Relaxed point defects in Th3Ni3Sb4 (I-43d)

Each is one defect in a periodic cell, named by the atoms that it adds and removes. Nearby atoms may have rearranged, and its site needn't be the most stable one. Unless it was free, the lattice is the bulk crystal's, which may come from another functional.

One Sb vacancy (Ni18Sb23Th18, charge +1, atomic moments summing to 1 μB), relaxed in r2SCAN:
59
Lattice="0 0 -9.6166 0 9.6166 0 14.4249 4.8083 -4.8083" pbc="T T T"
Sb 13.69 8.788 -13.661
Sb 11.23 12.779 -12.801
Th 8.401 4.806 -12.025
Th 10.803 9.625 -12.018
Ni 13.106 4.749 -11.872
Sb 7.978 7.985 -11.256
Sb 11.22 6.459 -11.239
Th 4.82 7.204 -10.833
Th 14.369 7.227 -10.781
Ni 9.615 12.019 -10.812
Sb 5.581 4.023 -10.398
Sb 3.944 10.394 -10.361
Sb 13.654 10.415 -10.408
Th 2.396 3.641 -9.689
Ni 2.567 8.294 -9.671
Ni 7.217 6.005 -9.621
Ni 12.033 8.436 -9.628
Th 7.195 10.803 -9.619
Th 12.013 13.222 -9.599
Sb 8.839 4.038 -8.84
Sb 10.373 10.394 -8.841
Ni 4.803 2.381 -8.431
Th 0.028 7.23 -8.409
Th 9.614 7.217 -8.399
Sb 3.175 6.401 -7.971
Sb 12.781 6.447 -7.98
Sb 6.448 7.963 -7.981
Ni 1.182 4.808 -7.234
Th 6.005 4.783 -7.219
Ni 10.838 4.813 -7.186
Th 3.648 9.564 -7.213
Ni 8.409 9.614 -7.207
Th 13.215 9.639 -7.229
Sb 3.11 3.118 -6.508
Sb 6.441 11.24 -6.447
Sb 12.822 12.818 -6.405
Ni 14.389 7.363 -6.124
Ni 4.819 7.207 -6.013
Th 9.627 12.028 -6.008
Sb 0.778 8.89 -5.65
Sb 8.869 5.585 -5.573
Sb 10.402 8.849 -5.573
Ni 2.396 1.188 -4.82
Ni 7.231 3.602 -4.822
Th 2.403 6.007 -4.816
Th 12.091 6.005 -4.77
Th 7.215 8.413 -4.805
Ni 12.069 10.821 -4.794
Sb 5.576 5.568 -4.055
Sb 4.013 8.839 -4.044
Th 4.805 2.399 -3.635
Ni 0.016 7.242 -3.608
Ni 9.655 7.212 -3.608
Sb 1.642 3.178 -3.222
Sb 7.972 11.252 -3.174
Ni 3.607 4.799 -2.423
Ni 5.981 9.621 -2.408
Th 1.183 9.652 -2.385
Sb 1.622 6.441 -1.654

One Sb vacancy (Ni18Sb23Th18, charge +3), relaxed in r2SCAN:
59
Lattice="0 0 -9.6166 0 9.6166 0 14.4249 4.8083 -4.8083" pbc="T T T"
Sb 13.688 8.753 -13.641
Sb 11.226 12.763 -12.816
Th 8.392 4.805 -12.022
Th 10.79 9.623 -12.005
Ni 13.074 4.733 -11.847
Sb 7.974 7.987 -11.25
Sb 11.22 6.466 -11.232
Th 4.821 7.205 -10.819
Ni 9.622 12.02 -10.812
Th 14.371 7.25 -10.75
Sb 5.591 4.029 -10.393
Sb 13.658 10.413 -10.4
Sb 3.908 10.416 -10.348
Th 2.438 3.698 -9.671
Ni 2.594 8.277 -9.695
Ni 7.213 6.01 -9.623
Ni 12.04 8.433 -9.613
Th 7.197 10.803 -9.618
Th 12.004 13.222 -9.61
Sb 8.837 4.04 -8.84
Sb 10.375 10.391 -8.837
Ni 4.804 2.389 -8.429
Th 0.022 7.179 -8.412
Th 9.61 7.214 -8.399
Sb 3.178 6.416 -7.957
Sb 12.773 6.426 -7.98
Sb 6.449 7.964 -7.98
Ni 1.18 4.815 -7.239
Th 6.006 4.787 -7.215
Ni 10.84 4.801 -7.176
Th 3.699 9.578 -7.2
Ni 8.408 9.61 -7.212
Th 13.23 9.627 -7.226
Sb 3.116 3.122 -6.506
Sb 6.452 11.245 -6.447
Sb 12.832 12.812 -6.416
Ni 14.367 7.408 -6.152
Ni 4.819 7.213 -6.005
Th 9.627 12.017 -6.012
Sb 0.794 8.9 -5.693
Sb 8.85 5.579 -5.577
Sb 10.399 8.84 -5.567
Ni 2.399 1.191 -4.834
Ni 7.235 3.594 -4.82
Th 2.413 5.994 -4.813
Th 11.996 5.999 -4.767
Th 7.208 8.419 -4.8
Ni 12.089 10.806 -4.8
Sb 5.582 5.571 -4.051
Sb 4.013 8.843 -4.041
Th 4.817 2.406 -3.636
Ni 0.015 7.249 -3.629
Ni 9.651 7.207 -3.607
Sb 1.668 3.169 -3.215
Sb 7.974 11.252 -3.17
Th 1.192 9.642 -2.47
Ni 3.601 4.813 -2.411
Ni 5.974 9.621 -2.405
Sb 1.607 6.449 -1.662

One Sb vacancy (Ni18Sb23Th18, charge -1), relaxed in r2SCAN:
59
Lattice="0 0 -9.6166 0 9.6166 0 14.4249 4.8083 -4.8083" pbc="T T T"
Sb 13.695 8.808 -13.676
Sb 11.239 12.798 -12.792
Th 8.41 4.81 -12.028
Th 10.826 9.633 -12.028
Ni 13.129 4.767 -11.889
Sb 7.988 7.99 -11.253
Sb 11.223 6.456 -11.241
Th 4.82 7.199 -10.848
Th 14.372 7.212 -10.817
Ni 9.607 12.016 -10.811
Sb 5.575 4.02 -10.399
Sb 3.965 10.371 -10.37
Sb 13.655 10.413 -10.411
Th 2.368 3.598 -9.694
Ni 2.537 8.314 -9.655
Ni 7.223 6.006 -9.616
Ni 12.028 8.44 -9.637
Th 7.191 10.804 -9.62
Th 12.022 13.216 -9.585
Sb 8.841 4.041 -8.844
Sb 10.367 10.392 -8.846
Ni 4.804 2.373 -8.435
Th 9.623 7.216 -8.395
Th 0.033 7.278 -8.41
Sb 3.182 6.395 -7.992
Sb 12.792 6.457 -7.978
Sb 6.435 7.967 -7.985
Ni 1.188 4.808 -7.227
Th 5.998 4.781 -7.224
Ni 10.836 4.821 -7.192
Th 3.58 9.557 -7.241
Ni 8.406 9.612 -7.204
Th 13.212 9.653 -7.227
Sb 3.111 3.12 -6.508
Sb 6.429 11.231 -6.447
Sb 12.82 12.824 -6.393
Ni 14.402 7.332 -6.1
Ni 4.816 7.2 -6.02
Th 9.625 12.035 -6.006
Sb 8.879 5.592 -5.563
Sb 0.758 8.886 -5.625
Sb 10.403 8.855 -5.576
Ni 2.397 1.189 -4.82
Ni 7.226 3.605 -4.821
Th 2.392 6.023 -4.816
Th 12.153 6.01 -4.766
Th 7.22 8.408 -4.81
Ni 12.047 10.837 -4.797
Sb 5.571 5.562 -4.061
Sb 4.018 8.841 -4.051
Th 4.794 2.384 -3.628
Ni 0.015 7.227 -3.58
Ni 9.651 7.226 -3.603
Sb 1.62 3.179 -3.226
Sb 7.978 11.248 -3.181
Ni 3.614 4.782 -2.437
Ni 5.995 9.616 -2.412
Th 1.183 9.643 -2.326
Sb 1.635 6.429 -1.635

One Sb vacancy (Ni18Sb23Th18, charge -3), loosely relaxed in r2SCAN:
59
Lattice="0 0 -9.6166 0 9.6166 0 14.4249 4.8083 -4.8083" pbc="T T T"
Sb 13.689 8.863 -13.666
Sb 11.238 12.8 -12.768
Th 8.42 4.81 -12.029
Th 10.826 9.628 -12.032
Ni 13.143 4.807 -11.907
Sb 7.99 7.99 -11.258
Sb 11.2 6.444 -11.219
Th 4.829 7.185 -10.861
Th 14.347 7.178 -10.839
Ni 9.598 12.011 -10.808
Sb 5.572 4.008 -10.401
Sb 3.98 10.356 -10.376
Sb 13.651 10.411 -10.415
Th 2.33 3.577 -9.708
Ni 7.223 6 -9.617
Ni 2.523 8.323 -9.641
Ni 12.011 8.452 -9.631
Th 7.189 10.805 -9.621
Th 12.019 13.218 -9.578
Sb 8.834 4.038 -8.838
Sb 10.362 10.393 -8.843
Ni 4.801 2.363 -8.44
Th 9.62 7.209 -8.402
Th 0.049 7.391 -8.407
Sb 3.187 6.374 -8.007
Sb 12.786 6.475 -7.996
Sb 6.426 7.966 -7.981
Th 3.55 9.525 -7.268
Ni 1.186 4.811 -7.222
Th 5.982 4.776 -7.231
Ni 10.846 4.817 -7.195
Ni 8.405 9.608 -7.207
Th 13.211 9.655 -7.229
Sb 3.105 3.102 -6.515
Sb 6.431 11.226 -6.441
Sb 12.818 12.828 -6.4
Ni 14.419 7.323 -6.092
Ni 4.819 7.192 -6.019
Th 9.633 12.038 -6.001
Sb 8.893 5.596 -5.566
Sb 0.755 8.889 -5.586
Sb 10.416 8.852 -5.579
Ni 2.413 1.181 -4.827
Ni 7.225 3.608 -4.829
Th 2.385 6.005 -4.819
Th 7.227 8.402 -4.815
Ni 12.044 10.862 -4.804
Th 12.219 6.02 -4.743
Sb 5.576 5.557 -4.069
Sb 4.015 8.831 -4.047
Th 4.788 2.369 -3.63
Ni 0.013 7.221 -3.575
Ni 9.641 7.225 -3.606
Sb 1.615 3.188 -3.249
Sb 7.979 11.246 -3.188
Ni 3.625 4.775 -2.44
Ni 6.011 9.612 -2.415
Th 1.177 9.663 -2.243
Sb 1.655 6.426 -1.633

One Sb vacancy (Ni18Sb23Th18, charge +2, atomic moments summing to 0.5 μB), relaxed in r2SCAN:
59
Lattice="0 0 -9.6166 0 9.6166 0 14.4249 4.8083 -4.8083" pbc="T T T"
Sb 13.682 8.786 -13.646
Sb 11.231 12.774 -12.808
Th 8.393 4.805 -12.023
Th 10.797 9.625 -12.013
Ni 13.103 4.747 -11.868
Sb 7.976 7.983 -11.254
Sb 11.224 6.464 -11.242
Th 4.817 7.211 -10.82
Th 14.374 7.233 -10.778
Ni 9.621 12.02 -10.812
Sb 5.583 4.026 -10.394
Sb 3.934 10.409 -10.364
Sb 13.655 10.418 -10.408
Th 2.411 3.661 -9.671
Ni 2.578 8.296 -9.685
Ni 7.212 6.007 -9.619
Ni 12.04 8.434 -9.623
Th 7.197 10.802 -9.618
Th 12.012 13.221 -9.615
Sb 8.838 4.039 -8.837
Sb 10.38 10.392 -8.837
Ni 4.802 2.383 -8.43
Th 0.025 7.223 -8.419
Th 9.613 7.215 -8.405
Sb 3.17 6.416 -7.96
Sb 12.779 6.433 -7.981
Sb 6.451 7.963 -7.974
Ni 1.18 4.818 -7.238
Th 5.999 4.786 -7.215
Ni 10.839 4.805 -7.187
Th 3.667 9.572 -7.211
Ni 8.414 9.612 -7.209
Th 13.234 9.63 -7.224
Sb 3.111 3.122 -6.505
Sb 6.448 11.244 -6.449
Sb 12.821 12.808 -6.42
Ni 14.372 7.384 -6.128
Ni 4.815 7.214 -6.004
Th 9.629 12.018 -6.006
Sb 0.79 8.891 -5.666
Sb 8.856 5.58 -5.58
Sb 10.404 8.838 -5.57
Ni 2.397 1.189 -4.828
Ni 7.231 3.6 -4.823
Th 2.409 5.997 -4.81
Th 12.034 6.004 -4.771
Th 7.21 8.417 -4.802
Ni 12.083 10.81 -4.795
Sb 5.576 5.57 -4.049
Sb 4.007 8.842 -4.035
Th 4.815 2.4 -3.633
Ni 0.016 7.243 -3.624
Ni 9.649 7.207 -3.606
Sb 1.659 3.162 -3.214
Sb 7.973 11.254 -3.172
Ni 3.604 4.798 -2.413
Th 1.183 9.641 -2.423
Ni 5.979 9.621 -2.404
Sb 1.618 6.445 -1.658

One Sb vacancy (Ni18Sb23Th18, charge -2, atomic moments summing to 0.5 μB), loosely relaxed in r2SCAN:
59
Lattice="0 0 -9.6166 0 9.6166 0 14.4249 4.8083 -4.8083" pbc="T T T"
Sb 13.69 8.837 -13.671
Sb 11.238 12.798 -12.779
Th 8.413 4.81 -12.029
Th 10.824 9.63 -12.03
Ni 13.136 4.788 -11.896
Sb 7.986 7.989 -11.258
Sb 11.211 6.452 -11.232
Th 4.826 7.193 -10.855
Th 14.364 7.196 -10.832
Ni 9.602 12.014 -10.808
Sb 5.573 4.013 -10.4
Sb 3.972 10.366 -10.376
Sb 13.651 10.414 -10.418
Th 2.347 3.586 -9.704
Ni 7.224 6.002 -9.616
Ni 2.528 8.322 -9.645
Ni 12.021 8.447 -9.634
Th 7.19 10.802 -9.619
Th 12.022 13.215 -9.581
Sb 8.837 4.039 -8.84
Sb 10.365 10.392 -8.844
Ni 4.802 2.367 -8.438
Th 9.621 7.215 -8.401
Th 0.045 7.335 -8.41
Sb 3.184 6.385 -8
Sb 12.787 6.469 -7.984
Sb 6.433 7.962 -7.98
Th 3.562 9.539 -7.254
Ni 1.187 4.81 -7.227
Th 5.989 4.777 -7.228
Ni 10.841 4.82 -7.196
Ni 8.406 9.61 -7.204
Th 13.213 9.656 -7.227
Sb 3.106 3.108 -6.513
Sb 6.431 11.23 -6.446
Sb 12.816 12.825 -6.398
Ni 14.412 7.325 -6.091
Ni 4.817 7.194 -6.017
Th 9.631 12.038 -6.004
Sb 8.886 5.596 -5.567
Sb 0.76 8.889 -5.601
Sb 10.409 8.853 -5.577
Ni 2.407 1.185 -4.82
Ni 7.227 3.607 -4.826
Th 2.387 6.011 -4.818
Th 12.19 6.013 -4.754
Th 7.222 8.405 -4.812
Ni 12.045 10.849 -4.8
Sb 5.576 5.559 -4.063
Sb 4.014 8.832 -4.047
Th 4.791 2.379 -3.631
Ni 0.013 7.223 -3.579
Ni 9.644 7.226 -3.606
Sb 1.619 3.182 -3.234
Sb 7.978 11.25 -3.184
Ni 3.621 4.779 -2.439
Ni 6.002 9.615 -2.415
Th 1.178 9.653 -2.278
Sb 1.65 6.431 -1.639

One interstitial Th atom (Ni18Sb24Th19, charge +4, atomic moments summing to 1.5 μB), loosely relaxed in r2SCAN:
61
Lattice="0 0 -9.6166 0 9.6166 0 14.4249 4.8083 -4.8083" pbc="T T T"
Sb 13.688 8.817 -13.735
Sb 11.17 12.731 -12.854
Ni 13.23 4.748 -12.083
Th 8.588 5.104 -12.072
Sb 7.06 2.544 -11.877
Th 11.174 9.503 -11.922
Sb 11.35 6.398 -11.281
Sb 7.993 8.161 -11.331
Th 4.809 7.275 -10.925
Ni 9.558 11.989 -10.867
Sb 4.032 10.386 -10.418
Sb 13.762 10.382 -10.397
Sb 5.426 4.181 -10.273
Th 2.356 3.534 -9.678
Ni 7.211 6.004 -9.694
Ni 2.448 8.38 -9.67
Th 12.051 13.179 -9.68
Ni 12.097 8.389 -9.641
Th 7.183 10.633 -9.316
Sb 8.84 4.081 -8.971
Sb 0.789 0.709 -8.884
Sb 10.409 10.352 -8.924
Th 0.009 7.179 -8.471
Th 9.633 7.191 -8.489
Ni 4.847 2.38 -8.425
Sb 3.189 6.38 -8.067
Sb 6.407 7.853 -8.051
Sb 12.832 6.413 -8.04
Ni 1.212 4.783 -7.287
Ni 10.841 4.829 -7.332
Th 3.591 9.57 -7.272
Th 13.263 9.613 -7.266
Th 6.068 4.727 -7.176
Ni 8.447 9.547 -7.12
Sb 3.148 3.16 -6.552
Sb 12.861 12.782 -6.5
Th 9.757 12.149 -6.381
Sb 6.525 11.192 -6.24
Th 0.042 2.357 -6.067
Ni 4.798 7.104 -6.072
Sb 10.51 8.772 -5.693
Sb 8.918 5.572 -5.639
Sb 0.777 8.785 -5.643
Th 7.054 8.127 -4.958
Ni 2.364 1.163 -4.899
Th 2.425 5.978 -4.851
Th 12.092 5.961 -4.862
Ni 11.977 10.813 -4.876
Ni 7.276 3.606 -4.741
Sb 4.009 8.802 -4.103
Sb 5.534 5.49 -4.036
Th 4.519 2.369 -3.806
Th 8.792 10.532 -3.827
Ni 9.689 7.349 -3.651
Ni 0.056 7.192 -3.642
Sb 1.54 3.16 -3.214
Th 1.204 9.571 -2.452
Ni 6.001 9.707 -2.466
Ni 3.594 4.746 -2.434
Sb 1.657 6.404 -1.673
Ni 0.014 2.35 -1.228

One interstitial Th atom (Ni18Sb24Th19, charge +2, atomic moments summing to 1.5 μB), loosely relaxed in r2SCAN:
61
Lattice="0 0 -9.6166 0 9.6166 0 14.4249 4.8083 -4.8083" pbc="T T T"
Sb 13.68 8.815 -13.724
Th 14.423 11.995 -13.277
Sb 11.151 12.744 -12.855
Ni 13.244 4.748 -12.075
Th 8.579 5.111 -12.08
Sb 7.085 2.531 -11.873
Th 11.141 9.505 -11.907
Sb 11.345 6.392 -11.279
Sb 8.006 8.174 -11.332
Th 4.822 7.273 -10.93
Ni 9.567 11.991 -10.855
Sb 4.023 10.384 -10.422
Sb 13.751 10.386 -10.401
Sb 5.432 4.175 -10.281
Th 2.359 3.536 -9.67
Ni 7.199 5.994 -9.703
Ni 2.443 8.375 -9.671
Th 12.045 13.18 -9.69
Ni 12.116 8.387 -9.634
Th 7.202 10.628 -9.311
Sb 8.835 4.074 -8.958
Sb 0.795 0.709 -8.879
Sb 10.429 10.358 -8.908
Th 9.63 7.19 -8.5
Ni 4.841 2.379 -8.436
Sb 3.18 6.385 -8.065
Sb 6.402 7.847 -8.06
Sb 12.844 6.416 -8.04
Ni 1.204 4.783 -7.282
Ni 10.863 4.82 -7.346
Th 3.597 9.571 -7.276
Th 13.258 9.608 -7.257
Th 6.069 4.716 -7.182
Ni 8.459 9.559 -7.106
Sb 3.15 3.158 -6.55
Sb 12.862 12.776 -6.498
Th 9.755 12.16 -6.365
Sb 6.519 11.188 -6.229
Th 0.038 2.358 -6.066
Ni 4.793 7.095 -6.077
Sb 8.927 5.588 -5.682
Sb 10.523 8.763 -5.706
Sb 0.784 8.789 -5.64
Th 7.061 8.122 -4.952
Ni 2.361 1.17 -4.895
Th 2.428 5.976 -4.853
Th 12.079 5.954 -4.86
Ni 11.983 10.81 -4.86
Ni 7.251 3.63 -4.764
Sb 4.01 8.79 -4.107
Sb 5.53 5.496 -4.03
Th 8.745 10.557 -3.855
Th 4.54 2.363 -3.803
Ni 9.681 7.355 -3.659
Ni 0.055 7.191 -3.647
Sb 1.549 3.158 -3.211
Th 1.202 9.571 -2.452
Ni 3.593 4.737 -2.434
Ni 5.993 9.701 -2.446
Sb 1.663 6.402 -1.677
Ni 0.024 2.348 -1.223

One interstitial Th atom (Ni18Sb24Th19, charge +5, atomic moments summing to 0.8 μB), loosely relaxed in r2SCAN:
61
Lattice="0 0 -9.6166 0 9.6166 0 14.4249 4.8083 -4.8083" pbc="T T T"
Sb 13.681 8.819 -13.735
Sb 11.165 12.728 -12.858
Ni 13.223 4.741 -12.082
Th 8.589 5.109 -12.068
Sb 7.055 2.551 -11.878
Th 11.158 9.49 -11.918
Sb 11.348 6.394 -11.277
Sb 7.993 8.167 -11.328
Th 4.808 7.271 -10.916
Ni 9.55 11.969 -10.887
Sb 4.046 10.384 -10.415
Sb 13.757 10.38 -10.402
Sb 5.429 4.18 -10.262
Th 2.353 3.532 -9.682
Ni 7.208 6.009 -9.681
Ni 2.452 8.379 -9.675
Th 12.05 13.175 -9.675
Ni 12.098 8.386 -9.649
Th 7.198 10.629 -9.324
Sb 8.836 4.077 -8.976
Sb 0.783 0.706 -8.889
Sb 10.407 10.347 -8.915
Th 0.014 7.173 -8.471
Th 9.634 7.189 -8.485
Ni 4.848 2.374 -8.416
Sb 3.193 6.38 -8.058
Sb 12.828 6.411 -8.04
Sb 6.41 7.863 -8.037
Ni 1.213 4.782 -7.288
Ni 10.835 4.819 -7.335
Th 3.567 9.564 -7.278
Th 13.266 9.611 -7.267
Th 6.073 4.741 -7.174
Ni 8.436 9.537 -7.101
Sb 3.144 3.158 -6.556
Sb 12.866 12.78 -6.499
Th 9.767 12.161 -6.378
Sb 6.522 11.211 -6.26
Th 0.041 2.356 -6.073
Ni 4.823 7.124 -6.057
Sb 10.512 8.771 -5.689
Sb 8.919 5.573 -5.631
Sb 0.774 8.779 -5.643
Ni 2.368 1.16 -4.901
Th 2.422 5.979 -4.851
Th 12.093 5.961 -4.861
Th 7.073 8.114 -4.936
Ni 11.966 10.811 -4.873
Ni 7.285 3.604 -4.74
Sb 4.011 8.813 -4.102
Sb 5.54 5.49 -4.039
Th 8.779 10.563 -3.864
Th 4.516 2.378 -3.812
Ni 0.053 7.185 -3.643
Ni 9.687 7.36 -3.646
Sb 1.539 3.159 -3.218
Th 1.205 9.57 -2.452
Ni 6.015 9.71 -2.496
Ni 3.598 4.749 -2.432
Sb 1.659 6.403 -1.673
Ni 0.012 2.348 -1.229

One interstitial Th atom (Ni18Sb24Th19, charge +3, atomic moments summing to 0.7 μB), loosely relaxed in r2SCAN:
61
Lattice="0 0 -9.6166 0 9.6166 0 14.4249 4.8083 -4.8083" pbc="T T T"
Sb 13.676 8.818 -13.727
Sb 11.172 12.745 -12.855
Ni 13.239 4.742 -12.082
Th 8.571 5.112 -12.067
Sb 7.092 2.526 -11.889
Th 11.132 9.501 -11.9
Sb 11.348 6.386 -11.289
Sb 8.001 8.186 -11.341
Th 4.824 7.269 -10.922
Ni 9.581 12.001 -10.859
Sb 4.024 10.383 -10.418
Sb 13.746 10.386 -10.402
Sb 5.432 4.165 -10.279
Th 2.356 3.532 -9.67
Ni 7.198 5.99 -9.69
Ni 2.446 8.375 -9.672
Th 12.052 13.179 -9.679
Ni 12.104 8.379 -9.638
Th 7.195 10.629 -9.321
Sb 8.836 4.074 -8.96
Sb 0.794 0.709 -8.877
Sb 10.432 10.353 -8.911
Th 0.006 7.18 -8.47
Th 9.621 7.192 -8.514
Ni 4.846 2.375 -8.426
Sb 3.18 6.381 -8.06
Sb 6.403 7.853 -8.057
Sb 12.84 6.413 -8.038
Ni 1.202 4.782 -7.28
Ni 10.847 4.835 -7.337
Th 3.592 9.568 -7.273
Th 13.262 9.605 -7.259
Th 6.059 4.723 -7.181
Ni 8.453 9.559 -7.119
Sb 3.144 3.155 -6.551
Sb 12.856 12.776 -6.501
Th 9.749 12.153 -6.395
Sb 6.527 11.191 -6.23
Th 0.038 2.355 -6.067
Ni 4.792 7.11 -6.074
Sb 8.92 5.58 -5.664
Sb 10.509 8.767 -5.699
Sb 0.778 8.784 -5.641
Th 7.062 8.132 -4.957
Ni 2.363 1.162 -4.897
Th 12.085 5.962 -4.865
Ni 11.974 10.809 -4.869
Ni 7.26 3.63 -4.769
Th 2.429 5.976 -4.849
Sb 4.011 8.798 -4.102
Sb 5.531 5.499 -4.032
Th 4.525 2.372 -3.808
Th 8.817 10.573 -3.817
Ni 9.684 7.349 -3.653
Ni 0.057 7.186 -3.643
Sb 1.548 3.153 -3.211
Th 1.199 9.566 -2.451
Ni 5.988 9.705 -2.459
Ni 3.595 4.737 -2.432
Sb 1.666 6.403 -1.675
Ni 0.022 2.349 -1.222

One interstitial Th atom (Ni18Sb24Th19, charge +1, atomic moments summing to 0.7 μB), loosely relaxed in r2SCAN:
61
Lattice="0 0 -9.6166 0 9.6166 0 14.4249 4.8083 -4.8083" pbc="T T T"
Sb 13.686 8.812 -13.727
Sb 11.133 12.733 -12.864
Ni 13.238 4.745 -12.077
Th 8.583 5.109 -12.09
Sb 7.101 2.545 -11.856
Th 11.148 9.51 -11.912
Sb 11.338 6.394 -11.276
Sb 8.004 8.164 -11.316
Th 4.823 7.286 -10.935
Ni 9.568 11.988 -10.86
Sb 4.019 10.389 -10.424
Sb 13.752 10.387 -10.405
Sb 5.429 4.178 -10.29
Th 2.36 3.543 -9.674
Ni 7.198 5.991 -9.707
Ni 2.445 8.382 -9.666
Th 12.042 13.177 -9.696
Ni 12.118 8.39 -9.627
Th 7.206 10.63 -9.298
Sb 8.841 4.071 -8.961
Sb 0.793 0.715 -8.877
Sb 10.432 10.358 -8.899
Th -0.001 7.192 -8.468
Th 9.635 7.185 -8.491
Ni 4.839 2.387 -8.447
Sb 3.173 6.385 -8.073
Sb 6.405 7.842 -8.057
Sb 12.849 6.416 -8.043
Ni 1.202 4.78 -7.289
Ni 10.871 4.809 -7.344
Th 3.613 9.578 -7.264
Th 13.263 9.609 -7.261
Th 6.075 4.704 -7.187
Ni 8.461 9.555 -7.098
Sb 3.152 3.16 -6.553
Sb 12.863 12.776 -6.496
Th 9.75 12.153 -6.346
Sb 6.51 11.178 -6.214
Th 0.035 2.358 -6.064
Ni 4.813 7.074 -6.092
Sb 8.926 5.605 -5.695
Sb 10.539 8.763 -5.71
Sb 0.785 8.79 -5.645
Ni 2.35 1.172 -4.892
Th 2.432 5.976 -4.858
Th 12.07 5.962 -4.859
Th 7.038 8.164 -4.936
Ni 11.989 10.816 -4.862
Ni 7.24 3.633 -4.771
Sb 4 8.769 -4.111
Sb 5.536 5.502 -4.034
Th 8.701 10.494 -3.857
Th 4.546 2.351 -3.805
Ni 0.055 7.198 -3.653
Ni 9.681 7.356 -3.649
Sb 1.556 3.161 -3.215
Th 1.201 9.57 -2.455
Ni 3.592 4.746 -2.442
Ni 6.001 9.719 -2.413
Sb 1.662 6.408 -1.679
Ni 0.027 2.343 -1.229

One interstitial Ni atom (Ni19Sb24Th18, charge +2), relaxed in r2SCAN:
61
Lattice="0 0 -9.6166 0 9.6166 0 14.4249 4.8083 -4.8083" pbc="T T T"
Sb 13.657 8.813 -13.67
Th 14.423 11.989 -13.192
Sb 11.227 12.793 -12.784
Th 10.849 9.6 -12.099
Th 8.368 4.832 -11.992
Ni 13.199 4.786 -12.022
Sb 11.249 6.43 -11.25
Sb 7.959 8 -11.24
Th 4.8 7.232 -10.812
Ni 9.611 12.063 -10.817
Sb 5.559 4.058 -10.368
Sb 4 10.388 -10.393
Sb 13.648 10.393 -10.39
Ni 12.034 8.415 -9.656
Th 2.395 3.588 -9.61
Ni 7.213 6.046 -9.596
Ni 2.398 8.4 -9.626
Th 7.115 10.859 -9.607
Th 12.012 13.248 -9.632
Sb 10.235 10.284 -9.108
Sb 0.734 0.727 -8.873
Sb 8.816 4.04 -8.829
Ni 4.795 2.407 -8.411
Th 9.634 7.178 -8.413
Sb 3.168 6.448 -7.98
Sb 12.792 6.423 -7.994
Sb 6.447 8.017 -7.962
Ni 1.199 4.798 -7.219
Th 5.959 4.836 -7.199
Ni 10.787 4.838 -7.183
Th 13.426 9.52 -7.243
Th 3.57 9.615 -7.212
Ni 8.499 9.642 -7.226
Ni 11.074 10.669 -6.918
Sb 12.672 12.675 -6.536
Sb 3.159 3.175 -6.436
Sb 6.401 11.247 -6.436
Th -0.001 2.396 -6.039
Ni 4.814 7.241 -6.008
Th 9.428 12.193 -5.866
Sb 8.788 5.677 -5.554
Sb 10.34 8.724 -5.552
Sb 0.757 8.839 -5.587
Ni 2.398 1.193 -4.817
Ni 7.172 3.638 -4.774
Th 2.405 6.007 -4.808
Th 12.004 5.987 -4.803
Th 7.17 8.45 -4.78
Ni 12.061 10.804 -4.696
Sb 5.548 5.611 -4.018
Sb 4.011 8.855 -4.04
Th 4.794 2.413 -3.602
Ni 0.037 7.216 -3.599
Ni 9.598 7.186 -3.542
Sb 1.668 3.134 -3.189
Sb 7.951 11.267 -3.117
Ni 3.605 4.801 -2.394
Th 1.207 9.599 -2.435
Ni 5.986 9.629 -2.393
Sb 1.651 6.44 -1.62
Ni 0.032 2.356 -1.218

One interstitial Sb atom (Ni18Sb25Th18, charge +1), loosely relaxed in r2SCAN:
61
Lattice="0 0 -9.6166 0 9.6166 0 14.4249 4.8083 -4.8083" pbc="T T T"
Sb 12.906 8.007 -12.866
Sb 11.257 12.686 -12.786
Th 8.411 4.75 -12.048
Th 10.589 9.618 -11.975
Ni 13.244 4.752 -11.942
Sb 11.184 6.308 -11.184
Sb 7.972 7.912 -11.238
Th 4.881 7.15 -10.795
Ni 9.599 12.019 -10.827
Sb 13.697 10.334 -10.523
Sb 5.687 3.992 -10.41
Sb 4.084 10.277 -10.398
Ni 11.987 8.359 -9.666
Th 2.682 3.423 -9.603
Ni 7.259 5.971 -9.595
Ni 2.426 8.374 -9.634
Th 7.218 10.758 -9.601
Th 12.041 13.134 -9.619
Sb 8.843 3.986 -8.854
Sb 0.804 0.843 -8.837
Sb 10.301 10.358 -8.849
Ni 4.894 2.317 -8.407
Th 9.616 7.165 -8.376
Th 0.07 7.433 -8.279
Sb 3.234 6.407 -7.999
Sb 12.782 6.376 -7.953
Sb 6.451 7.932 -7.971
Th 13.066 9.582 -7.509
Ni 10.823 4.718 -7.274
Th 6.034 4.741 -7.206
Ni 1.309 4.816 -7.249
Ni 8.423 9.549 -7.184
Th 3.635 9.554 -7.202
Sb 12.822 12.712 -6.502
Sb 3.211 3.11 -6.435
Sb 6.471 11.174 -6.419
Ni 4.848 7.159 -6.003
Th 9.64 11.951 -6.016
Th 0.117 2.279 -5.776
Sb 8.815 5.504 -5.606
Sb 10.438 8.788 -5.573
Sb 0.844 8.765 -5.481
Th 11.969 5.734 -4.871
Th 2.443 5.905 -4.858
Ni 12.052 10.817 -4.886
Ni 2.514 1.133 -4.768
Ni 7.223 3.546 -4.823
Th 7.252 8.35 -4.806
Sb 5.598 5.521 -4.036
Sb 4.068 8.762 -4.022
Th 4.831 2.344 -3.619
Ni 0.054 7.104 -3.607
Ni 9.6 7.118 -3.615
Sb 7.938 11.224 -3.192
Sb 1.724 3.142 -3.135
Ni 3.647 4.779 -2.37
Ni 6.03 9.548 -2.409
Th 1.194 9.616 -2.353
Sb 1.75 6.463 -1.719
Ni 0.079 2.381 -1.269
Sb 0.008 4.782 -0.038
